Relaxed structures from a DFT study of gaseous AlMeF2; name: difluoro(methyl)aluminium

They can include metastable forms and fragments. An ion may have rearranged or come apart. Learned potentials proposed many of the starting structures.

The neutral form of AlMeF2 (1 Al, 1 C, 2 F and 3 H atoms, singlet), relaxed in ωB97X-D3(BJ):
7
pbc="F F F"
Al 0.561 -0.315 -0.792
C -0.49 0.278 0.712
H -0.362 -0.379 1.575
H -1.553 0.283 0.454
H -0.224 1.297 1.002
F 0.975 0.706 -2.02
F 1.093 -1.87 -0.932

The cation of AlMeF2 (1 Al, 1 C, 2 F and 3 H atoms, charge +1, doublet), relaxed in ωB97X-D3(BJ):
7
pbc="F F F"
Al 0.435 0.704 0.857
C -0.375 -0.593 -0.747
H -1.1 0.08 -1.204
H 0.578 -0.778 -1.247
H -0.733 -1.344 -0.034
F 1.766 -0.02 1.394
F -0.572 1.951 0.981

The anion of AlMeF2 (1 Al, 1 C, 2 F and 3 H atoms, charge -1, doublet), relaxed in ωB97X-D3(BJ):
7
pbc="F F F"
Al 0.991 -0.222 -0.59
C -0.44 0.259 0.724
H -0.383 -0.354 1.63
H -1.427 0.098 0.268
H -0.374 1.311 1.024
F 0.832 0.766 -1.985
F 0.801 -1.859 -1.07
